Relaxed crystal structures

MnGaSi (I4mm), relaxed in r2SCAN:
{"group": "I4mm", "cell": {"a": 3.031, "c": 7.897}, "sites": [["Mn", "2a", 0, 0, 0], ["Ga", "2a", 0, 0, 0.325], ["Si", "2a", 0, 0, 0.6412]]}

TcGaSi (I4mm), relaxed in r2SCAN:
{"group": "I4mm", "cell": {"a": 3.17, "c": 8.064}, "sites": [["Tc", "2a", 0, 0, 0], ["Ga", "2a", 0, 0, 0.3243], ["Si", "2a", 0, 0, 0.6484]]}
